Relaxed structures: P63/mmc Zr(0001) on P4/mmm MnPt(101)

3 cells of Zr(0001) on 1 of MnPt(101), with [01-10] along [1-1-1]; the film is strained by +0.8% and −4.9% in the plane and +1.2% along its normal. The learned potential PET-MAD placed the film on the substrate, for up to three pairs of terminations. DFT then relaxed up to 6 Å on each side of the interface, with the rest of the substrate held and the rest of the film rigid, and the same atoms of each slab alone.

The interface (Mn12Pt12Zr15), relaxed in r2SCAN+rVV10:
39
Lattice="5.4112 0 0 2.4604 4.8195 0 0 0 38.4" pbc="T T F"
Mn 0.495 0.303 7.245
Pt 3.2 0.303 7.245
Pt 1.725 2.713 7.245
Mn 4.431 2.713 7.245
Mn 1.97 1.206 9.479
Pt 4.676 1.206 9.479
Pt 3.2 3.616 9.479
Mn 5.906 3.616 9.479
Mn 3.445 2.11 11.713
Pt 6.151 2.11 11.713
Pt 4.676 4.519 11.713
Mn 7.381 4.519 11.713
Mn 0.986 0.595 13.941
Pt 3.69 0.602 13.948
Pt 2.197 3.001 13.949
Mn 4.913 3.019 13.941
Mn 2.47 1.472 16.2
Pt 5.183 1.521 16.165
Pt 3.652 3.896 16.166
Mn 6.375 3.933 16.202
Mn 5.405 0.104 18.409
Mn 4.009 2.386 18.407
Pt 1.366 2.481 18.448
Pt 5.101 4.768 18.483
Zr 3.392 0.548 20.937
Zr 5.943 2.128 20.923
Zr 3.194 3.709 20.958
Zr 1.44 0.661 23.488
Zr 4.083 2.261 23.536
Zr 6.71 3.862 23.5
Zr 3.338 0.515 26.117
Zr 5.962 2.122 26.117
Zr 3.175 3.728 26.117
Zr 1.463 0.63 28.749
Zr 4.087 2.236 28.749
Zr 6.711 3.843 28.749
Zr 3.33 0.52 31.197
Zr 5.954 2.127 31.197
Zr 3.167 3.734 31.197

The strained slab of P63/mmc Zr(0001) alone (Zr15), relaxed in r2SCAN+rVV10:
15
Lattice="5.4112 0 0 2.4604 4.8195 0 0 0 24" pbc="T T F"
Zr 3.27 0.534 6.884
Zr 5.898 2.12 6.901
Zr 3.124 3.736 6.901
Zr 1.398 0.655 9.347
Zr 4.015 2.257 9.347
Zr 6.636 3.875 9.331
Zr 3.304 0.479 12.005
Zr 5.928 2.086 12.005
Zr 3.14 3.692 12.005
Zr 1.428 0.593 14.637
Zr 4.052 2.2 14.637
Zr 6.676 3.806 14.637
Zr 3.296 0.484 17.085
Zr 5.92 2.091 17.085
Zr 3.133 3.697 17.085
